Relaxed structures from a DFT study of the etch step *WF3 + *F → WF4(g) (the W is an adatom, and takes F from the terrace) on W(110) with 8.0 F per nm² on its terrace

They can include metastable forms and reference structures, such as a clean host or a free molecule. Learned potentials proposed many of the starting structures, and made any amorphous part.

A slab (F12W65), relaxed in r2SCAN+rVV10 with the first 32 atoms held:
77
Lattice="10.9511 0 0 -3.6504 10.3248 0 0 0 22.5" pbc="T T F"
W 0.913 1.291 6
W 3.65 1.291 6
W 6.388 1.291 6
W 9.126 1.291 6
W 0 3.872 6
W 2.738 3.872 6
W 5.475 3.872 6
W 8.213 3.872 6
W -0.913 6.453 6
W 1.825 6.453 6
W 4.563 6.453 6
W 7.301 6.453 6
W -1.825 9.034 6
W 0.913 9.034 6
W 3.65 9.034 6
W 6.388 9.034 6
W 0 0 8.235
W 2.738 0 8.235
W 5.476 0 8.235
W 8.213 0 8.235
W -0.913 2.581 8.235
W 1.825 2.581 8.235
W 4.563 2.581 8.235
W 7.301 2.581 8.235
W -1.825 5.162 8.235
W 0.913 5.162 8.235
W 3.65 5.162 8.235
W 6.388 5.162 8.235
W -2.738 7.744 8.235
W 0 7.744 8.235
W 2.738 7.744 8.235
W 5.475 7.744 8.235
W 0.897 1.267 10.429
W 2.737 3.876 10.425
W 1.829 6.465 10.441
W 4.583 6.472 10.426
W 3.657 1.28 10.474
W 6.375 1.278 10.481
W 9.123 1.286 10.47
W 0.004 3.87 10.462
W 5.476 3.882 10.451
W 8.215 3.873 10.477
W -0.9 6.462 10.481
W 7.303 6.455 10.461
W 0.896 9.041 10.503
W 3.65 9.046 10.54
W -1.847 9.038 10.558
W 6.381 9.039 10.597
W -0.837 2.614 12.629
W 1.812 2.586 12.56
W 7.297 2.569 12.592
W 6.331 5.131 12.639
W 3.668 5.17 12.565
W 9.118 5.179 12.599
W 0.049 7.663 12.64
W 2.675 7.734 12.642
W 2.742 0.088 12.739
W -0.001 0.183 12.736
W 4.52 2.608 12.652
W 0.995 5.19 12.705
W 5.496 7.554 12.717
W 8.205 7.577 12.731
W 8.171 0.16 12.768
W 1.805 10.323 12.778
F 6.903 3.872 14.221
F 9.519 3.869 14.209
F -1.246 7.848 14.247
F 4.098 8.086 14.173
F 6.887 7.933 14.284
F -2.33 10.135 14.275
F 5.888 10.257 14.289
F 6.784 0.114 14.372
F 0.396 10.307 14.35
W 2.759 3.858 14.573
F 4.381 2.704 14.791
F 1.127 4.992 14.836
F 2.768 3.842 16.465

A slab (F12W65), relaxed in r2SCAN+rVV10 with the first 32 atoms held:
77
Lattice="10.9511 0 0 -3.6504 10.3248 0 0 0 22.5" pbc="T T F"
W 0.913 1.291 6
W 3.65 1.291 6
W 6.388 1.291 6
W 9.126 1.291 6
W 0 3.872 6
W 2.738 3.872 6
W 5.475 3.872 6
W 8.213 3.872 6
W -0.913 6.453 6
W 1.825 6.453 6
W 4.563 6.453 6
W 7.301 6.453 6
W -1.825 9.034 6
W 0.913 9.034 6
W 3.65 9.034 6
W 6.388 9.034 6
W 0 0 8.235
W 2.738 0 8.235
W 5.476 0 8.235
W 8.213 0 8.235
W -0.913 2.581 8.235
W 1.825 2.581 8.235
W 4.563 2.581 8.235
W 7.301 2.581 8.235
W -1.825 5.162 8.235
W 0.913 5.162 8.235
W 3.65 5.162 8.235
W 6.388 5.162 8.235
W -2.738 7.744 8.235
W 0 7.744 8.235
W 2.738 7.744 8.235
W 5.475 7.744 8.235
W 0.905 1.26 10.403
W 3.653 1.291 10.448
W 0.002 3.862 10.447
W 2.742 3.877 10.419
W 4.578 6.482 10.433
W 6.384 1.295 10.477
W 9.102 1.286 10.502
W 5.486 3.879 10.477
W 8.206 3.873 10.488
W -0.897 6.458 10.475
W 1.827 6.47 10.479
W 7.301 6.454 10.472
W 0.91 9.035 10.535
W 3.661 9.036 10.489
W -1.819 9.023 10.566
W 6.392 9.033 10.569
W 1.816 2.562 12.55
W 5.492 0.004 12.615
W -0.82 2.583 12.587
W 6.34 5.102 12.646
W 3.678 5.196 12.595
W 9.11 5.166 12.583
W 2.724 0.091 12.689
W 8.186 0.056 12.739
W 0.027 0.159 12.718
W 4.5 2.602 12.662
W 0.956 5.13 12.67
W 2.759 7.708 12.688
W 5.42 7.663 12.663
W 7.214 2.515 12.768
W -0.021 7.619 12.784
W 8.248 7.553 12.761
F 9.372 3.755 14.144
F 5.952 10.039 14.233
F 0.49 10.082 14.206
F 6.84 3.936 14.294
F 1.448 7.741 14.307
F 6.805 7.732 14.256
F -2.305 10.018 14.25
F 7.585 1.313 14.393
F -1.313 7.653 14.391
W 2.732 3.866 14.565
F 4.339 2.685 14.801
F 1.087 5 14.8
F 2.726 3.864 16.456

A slab (F12W65), relaxed in r2SCAN+rVV10 with the first 32 atoms held:
77
Lattice="10.9511 0 0 -3.6504 10.3248 0 0 0 22.5" pbc="T T F"
W 0.913 1.291 6
W 3.65 1.291 6
W 6.388 1.291 6
W 9.126 1.291 6
W 0 3.872 6
W 2.738 3.872 6
W 5.475 3.872 6
W 8.213 3.872 6
W -0.913 6.453 6
W 1.825 6.453 6
W 4.563 6.453 6
W 7.301 6.453 6
W -1.825 9.034 6
W 0.913 9.034 6
W 3.65 9.034 6
W 6.388 9.034 6
W 0 0 8.235
W 2.738 0 8.235
W 5.476 0 8.235
W 8.213 0 8.235
W -0.913 2.581 8.235
W 1.825 2.581 8.235
W 4.563 2.581 8.235
W 7.301 2.581 8.235
W -1.825 5.162 8.235
W 0.913 5.162 8.235
W 3.65 5.162 8.235
W 6.388 5.162 8.235
W -2.738 7.744 8.235
W 0 7.744 8.235
W 2.738 7.744 8.235
W 5.475 7.744 8.235
W 3.625 1.266 10.441
W 9.12 1.304 10.446
W 5.471 3.871 10.421
W 7.321 6.475 10.423
W 0.92 1.275 10.518
W 6.379 1.285 10.458
W 0.007 3.869 10.538
W 2.72 3.867 10.477
W 8.217 3.873 10.458
W 1.826 6.44 10.476
W 4.576 6.459 10.453
W 0.908 9.033 10.469
W 3.658 9.039 10.479
W 6.394 9.045 10.477
W -0.896 6.448 10.567
W -1.8 9.016 10.581
W 10.814 0.018 12.634
W 5.504 0.07 12.624
W 8.258 0.05 12.638
W 4.561 2.573 12.563
W 6.4 5.179 12.56
W 5.485 7.688 12.642
W 2.737 7.761 12.569
W 10.006 2.524 12.662
W 7.26 2.63 12.653
W 3.694 5.117 12.66
W 9.039 5.132 12.701
W 8.08 7.67 12.692
W 2.895 0.056 12.773
W 1.834 2.564 12.761
W 1.023 5.175 12.776
W 0.191 7.771 12.779
F -2.867 9.255 14.132
F -1.169 3.895 14.235
F -1.954 6.619 14.231
F 4.092 7.77 14.205
F 3.229 10.248 14.229
F 1.373 3.837 14.344
F -0.398 8.988 14.329
F 2.235 1.22 14.351
F 0.579 6.413 14.363
W 5.481 3.887 14.566
F 7.113 2.743 14.796
F 3.846 5.027 14.796
F 5.517 3.938 16.456

A slab (F8W64), relaxed in r2SCAN+rVV10 with the first 32 atoms held:
72
Lattice="10.9511 0 0 -3.6504 10.3248 0 0 0 22.5" pbc="T T F"
W 0.913 1.291 6
W 3.65 1.291 6
W 6.388 1.291 6
W 9.126 1.291 6
W 0 3.872 6
W 2.738 3.872 6
W 5.475 3.872 6
W 8.213 3.872 6
W -0.913 6.453 6
W 1.825 6.453 6
W 4.563 6.453 6
W 7.301 6.453 6
W -1.825 9.034 6
W 0.913 9.034 6
W 3.65 9.034 6
W 6.388 9.034 6
W 0 0 8.235
W 2.738 0 8.235
W 5.476 0 8.235
W 8.213 0 8.235
W -0.913 2.581 8.235
W 1.825 2.581 8.235
W 4.563 2.581 8.235
W 7.301 2.581 8.235
W -1.825 5.162 8.235
W 0.913 5.162 8.235
W 3.65 5.162 8.235
W 6.388 5.162 8.235
W -2.738 7.744 8.235
W 0 7.744 8.235
W 2.738 7.744 8.235
W 5.475 7.744 8.235
W 6.384 1.288 10.436
W 9.14 1.281 10.445
W 5.474 3.869 10.432
W 0.925 1.282 10.535
W 3.631 1.308 10.468
W 2.713 3.881 10.466
W 8.221 3.856 10.459
W 7.308 6.442 10.46
W 1.803 6.471 10.466
W 4.56 6.462 10.455
W 0.907 9.045 10.458
W 3.659 9.032 10.453
W 6.415 9.024 10.483
W 0 3.876 10.559
W -0.91 6.452 10.593
W -1.801 9.019 10.581
W 3.645 5.153 12.535
W 8.238 0.031 12.566
W 5.517 0.061 12.563
W 4.579 2.631 12.574
W 7.263 2.553 12.567
W 6.357 5.096 12.566
W 5.475 7.642 12.638
W 2.748 7.857 12.628
W 7.19 10.313 12.648
W 9.999 2.5 12.68
W 8.052 7.637 12.742
W 2.879 0.091 12.777
W 1.849 2.602 12.782
W 8.956 5.074 12.752
W 1.035 5.208 12.754
W 0.191 7.829 12.763
F -3.006 9.19 14.211
F -1.185 3.87 14.264
F 0.366 6.401 14.302
F -2.149 6.513 14.311
F 4.098 7.713 14.257
F -0.508 8.99 14.316
F 2.21 1.241 14.369
F 1.36 3.877 14.361

A slab (F8W64), relaxed in r2SCAN+rVV10 with the first 32 atoms held:
72
Lattice="10.9511 0 0 -3.6504 10.3248 0 0 0 22.5" pbc="T T F"
W 0.913 1.291 6
W 3.65 1.291 6
W 6.388 1.291 6
W 9.126 1.291 6
W 0 3.872 6
W 2.738 3.872 6
W 5.475 3.872 6
W 8.213 3.872 6
W -0.913 6.453 6
W 1.825 6.453 6
W 4.563 6.453 6
W 7.301 6.453 6
W -1.825 9.034 6
W 0.913 9.034 6
W 3.65 9.034 6
W 6.388 9.034 6
W 0 0 8.235
W 2.738 0 8.235
W 5.476 0 8.235
W 8.213 0 8.235
W -0.913 2.581 8.235
W 1.825 2.581 8.235
W 4.563 2.581 8.235
W 7.301 2.581 8.235
W -1.825 5.162 8.235
W 0.913 5.162 8.235
W 3.65 5.162 8.235
W 6.388 5.162 8.235
W -2.738 7.744 8.235
W 0 7.744 8.235
W 2.738 7.744 8.235
W 5.475 7.744 8.235
W 0.913 1.294 10.482
W 3.654 1.292 10.482
W 6.385 1.289 10.483
W 9.125 1.286 10.482
W -0.001 3.868 10.482
W 2.738 3.876 10.482
W 5.479 3.874 10.481
W 8.209 3.871 10.482
W 1.824 6.449 10.482
W -0.916 6.452 10.482
W 4.563 6.457 10.482
W 7.304 6.455 10.482
W -1.822 9.036 10.482
W 0.909 9.033 10.482
W 3.65 9.029 10.482
W 6.388 9.039 10.482
W 0.142 0.032 12.659
W 2.722 0.144 12.66
W 7.315 2.438 12.659
W 9.896 2.548 12.658
W 1.967 2.611 12.659
W 4.547 2.725 12.658
W 9.143 5.019 12.659
W 0.771 5.129 12.66
W 3.792 5.196 12.659
W 6.371 5.306 12.66
W 0.015 7.599 12.659
W 2.597 7.71 12.658
W 5.617 7.775 12.66
W -2.755 7.886 12.658
W 1.842 10.181 12.659
W 4.421 10.292 12.66
F 10.493 1.291 14.242
F 5.929 2.579 14.244
F 1.369 3.87 14.242
F 7.758 5.166 14.243
F 3.191 6.454 14.243
F -1.37 7.746 14.243
F 5.02 9.034 14.243
F 0.455 10.315 14.243

A slab (F8W64), relaxed in r2SCAN+rVV10 with the first 32 atoms held:
72
Lattice="10.9511 0 0 -3.6504 10.3248 0 0 0 22.5" pbc="T T F"
W 0.913 1.291 6
W 3.65 1.291 6
W 6.388 1.291 6
W 9.126 1.291 6
W 0 3.872 6
W 2.738 3.872 6
W 5.475 3.872 6
W 8.213 3.872 6
W -0.913 6.453 6
W 1.825 6.453 6
W 4.563 6.453 6
W 7.301 6.453 6
W -1.825 9.034 6
W 0.913 9.034 6
W 3.65 9.034 6
W 6.388 9.034 6
W 0 0 8.235
W 2.738 0 8.235
W 5.476 0 8.235
W 8.213 0 8.235
W -0.913 2.581 8.235
W 1.825 2.581 8.235
W 4.563 2.581 8.235
W 7.301 2.581 8.235
W -1.825 5.162 8.235
W 0.913 5.162 8.235
W 3.65 5.162 8.235
W 6.388 5.162 8.235
W -2.738 7.744 8.235
W 0 7.744 8.235
W 2.738 7.744 8.235
W 5.475 7.744 8.235
W 9.121 1.282 10.45
W 0.914 1.294 10.454
W 3.654 1.292 10.485
W 6.378 1.296 10.484
W -0.004 3.876 10.508
W 2.726 3.887 10.493
W 5.476 3.875 10.494
W 8.214 3.873 10.486
W -0.901 6.438 10.485
W 4.575 6.447 10.509
W 7.297 6.446 10.465
W 1.831 6.46 10.501
W -1.822 9.035 10.458
W 0.909 9.035 10.489
W 3.663 9.028 10.481
W 6.39 9.027 10.475
W 8.16 0.098 12.609
W 1.858 2.458 12.624
W 7.444 2.599 12.643
W 10.011 2.562 12.62
W 8.199 7.669 12.567
W 2.724 7.864 12.639
W 7.315 10.233 12.614
W -1.081 10.301 12.649
W 5.618 0.016 12.668
W 4.424 2.58 12.681
W 3.645 5.05 12.672
W -1.787 5.241 12.679
W 6.356 5.177 12.675
W 5.485 7.633 12.747
W 0.073 7.784 12.656
W 0.927 5.295 12.767
F 0.51 2.98 14.135
F 5.766 9.605 14.086
F 4.976 1.265 14.226
F 6.541 3.633 14.2
F -0.254 9.214 14.22
F -0.53 5.267 14.349
F 2.346 5.252 14.32
F 4.022 7.534 14.264

A slab (F12W65), relaxed in r2SCAN+rVV10 with the first 32 atoms held:
77
Lattice="10.9511 0 0 -3.6504 10.3248 0 0 0 22.5" pbc="T T F"
W 0.913 1.291 6
W 3.65 1.291 6
W 6.388 1.291 6
W 9.126 1.291 6
W 0 3.872 6
W 2.738 3.872 6
W 5.475 3.872 6
W 8.213 3.872 6
W -0.913 6.453 6
W 1.825 6.453 6
W 4.563 6.453 6
W 7.301 6.453 6
W -1.825 9.034 6
W 0.913 9.034 6
W 3.65 9.034 6
W 6.388 9.034 6
W 0 0 8.235
W 2.738 0 8.235
W 5.476 0 8.235
W 8.213 0 8.235
W -0.913 2.581 8.235
W 1.825 2.581 8.235
W 4.563 2.581 8.235
W 7.301 2.581 8.235
W -1.825 5.162 8.235
W 0.913 5.162 8.235
W 3.65 5.162 8.235
W 6.388 5.162 8.235
W -2.738 7.744 8.235
W 0 7.744 8.235
W 2.738 7.744 8.235
W 5.475 7.744 8.235
W 2.713 3.852 10.404
W 4.568 6.459 10.44
W 0.92 1.27 10.515
W 3.673 1.284 10.5
W 6.406 1.27 10.518
W 9.138 1.281 10.5
W -0.001 3.876 10.479
W 5.471 3.875 10.475
W 8.198 3.874 10.453
W -0.916 6.449 10.473
W 7.29 6.449 10.468
W 1.838 6.455 10.452
W 0.918 9.044 10.503
W 3.648 9.039 10.505
W 6.389 9.044 10.472
W -1.828 9.05 10.496
W 1.896 2.628 12.62
W 7.349 2.602 12.634
W 9.988 2.62 12.585
W 4.53 2.675 12.603
W 3.63 5.139 12.574
W 9.11 5.124 12.634
W 0.909 5.196 12.635
W 0.002 7.696 12.572
W 5.495 7.743 12.619
W 8.217 7.718 12.628
W 6.433 5.174 12.694
W 2.698 7.708 12.685
W 2.766 0.089 12.756
W 7.296 10.204 12.756
W 1.856 10.252 12.804
W 4.575 10.304 12.766
F 5.848 2.116 14.127
F 0.433 2.382 14.143
F -1.326 7.861 14.218
F -0.442 5.14 14.266
F -2.267 10.319 14.313
F 9.638 0.059 14.351
F 0.465 10.246 14.357
F 3.265 10.195 14.38
W 4.34 6.149 14.746
F 5.49 7.765 14.742
F 2.922 7.509 14.929
F 6.077 5.242 14.951
F 3.476 4.964 15.873

A slab (F12W65), relaxed in r2SCAN+rVV10 with the first 32 atoms held:
77
Lattice="10.9511 0 0 -3.6504 10.3248 0 0 0 22.5" pbc="T T F"
W 0.913 1.291 6
W 3.65 1.291 6
W 6.388 1.291 6
W 9.126 1.291 6
W 0 3.872 6
W 2.738 3.872 6
W 5.475 3.872 6
W 8.213 3.872 6
W -0.913 6.453 6
W 1.825 6.453 6
W 4.563 6.453 6
W 7.301 6.453 6
W -1.825 9.034 6
W 0.913 9.034 6
W 3.65 9.034 6
W 6.388 9.034 6
W 0 0 8.235
W 2.738 0 8.235
W 5.476 0 8.235
W 8.213 0 8.235
W -0.913 2.581 8.235
W 1.825 2.581 8.235
W 4.563 2.581 8.235
W 7.301 2.581 8.235
W -1.825 5.162 8.235
W 0.913 5.162 8.235
W 3.65 5.162 8.235
W 6.388 5.162 8.235
W -2.738 7.744 8.235
W 0 7.744 8.235
W 2.738 7.744 8.235
W 5.475 7.744 8.235
W 1.819 6.447 10.439
W 4.555 6.453 10.442
W 3.677 9.057 10.408
W 0.904 1.288 10.505
W 3.629 1.317 10.488
W 6.373 1.304 10.471
W 9.14 1.275 10.473
W -0.004 3.851 10.499
W 2.742 3.886 10.475
W 5.461 3.889 10.501
W 8.228 3.862 10.522
W 7.318 6.448 10.499
W -0.923 6.46 10.514
W -1.814 9.028 10.455
W 0.919 9.041 10.465
W 6.426 9.012 10.497
W 2.713 0.003 12.609
W 7.318 2.419 12.643
W 0.929 5.153 12.605
W 6.329 5.289 12.618
W 2.735 7.748 12.563
W 5.483 7.72 12.615
W 1.864 10.246 12.595
W 4.456 10.319 12.582
W 0.119 0.021 12.677
W 9.973 2.563 12.744
W 4.54 2.667 12.697
W 3.697 5.186 12.722
W -0.012 7.762 12.686
W 1.884 2.654 12.784
W 9.114 5.098 12.754
W -2.656 7.784 12.836
F 4.223 0.762 14.059
F 5.573 9.323 14.064
F 6.003 2.771 14.219
F 7.569 4.99 14.226
F -0.397 1.239 14.278
F -1.229 3.833 14.362
F 1.896 2.573 14.668
F 0.901 5.161 14.724
F 8.104 7.698 14.706
W 2.037 6.773 14.753
F 0.294 7.662 14.947
F 3.46 5.422 14.954
F 2.934 7.961 15.85

A slab (F12W65), relaxed in r2SCAN+rVV10 with the first 32 atoms held:
77
Lattice="10.9511 0 0 -3.6504 10.3248 0 0 0 22.5" pbc="T T F"
W 0.913 1.291 6
W 3.65 1.291 6
W 6.388 1.291 6
W 9.126 1.291 6
W 0 3.872 6
W 2.738 3.872 6
W 5.475 3.872 6
W 8.213 3.872 6
W -0.913 6.453 6
W 1.825 6.453 6
W 4.563 6.453 6
W 7.301 6.453 6
W -1.825 9.034 6
W 0.913 9.034 6
W 3.65 9.034 6
W 6.388 9.034 6
W 0 0 8.235
W 2.738 0 8.235
W 5.476 0 8.235
W 8.213 0 8.235
W -0.913 2.581 8.235
W 1.825 2.581 8.235
W 4.563 2.581 8.235
W 7.301 2.581 8.235
W -1.825 5.162 8.235
W 0.913 5.162 8.235
W 3.65 5.162 8.235
W 6.388 5.162 8.235
W -2.738 7.744 8.235
W 0 7.744 8.235
W 2.738 7.744 8.235
W 5.475 7.744 8.235
W 4.558 6.45 10.445
W 6.411 9.061 10.424
W 0.894 1.31 10.484
W 3.633 1.302 10.511
W 6.363 1.306 10.502
W 9.093 1.304 10.5
W 0.005 3.863 10.505
W 2.731 3.853 10.476
W 5.48 3.876 10.501
W 8.208 3.86 10.502
W -0.912 6.452 10.487
W 1.842 6.456 10.47
W 7.3 6.463 10.462
W -1.821 9.028 10.459
W 0.931 9.029 10.48
W 3.651 9.034 10.456
W 2.667 0.028 12.606
W 0.932 5.196 12.633
W 3.604 5.171 12.608
W 9.09 5.184 12.591
W 0.029 7.716 12.622
W 5.492 7.744 12.568
W 1.868 10.244 12.627
W -3.596 10.251 12.576
W 4.492 10.323 12.615
W 1.8 2.592 12.74
W 6.452 5.221 12.686
W -2.739 7.8 12.669
W 2.704 7.783 12.732
W 10.007 2.546 12.767
W 7.243 2.609 12.775
W 4.564 2.665 12.769
F 9.69 0.579 14.088
F 4.096 0.183 14.167
F -0.481 5.213 14.216
F 3.17 2.554 14.329
F 0.428 2.728 14.326
F 8.62 2.846 14.334
F -1.275 7.75 14.258
F 5.866 2.618 14.383
F 3.644 5.143 14.733
W 4.789 6.763 14.755
F 6.195 5.395 14.931
F 3.041 7.637 14.975
F 5.627 7.986 15.862
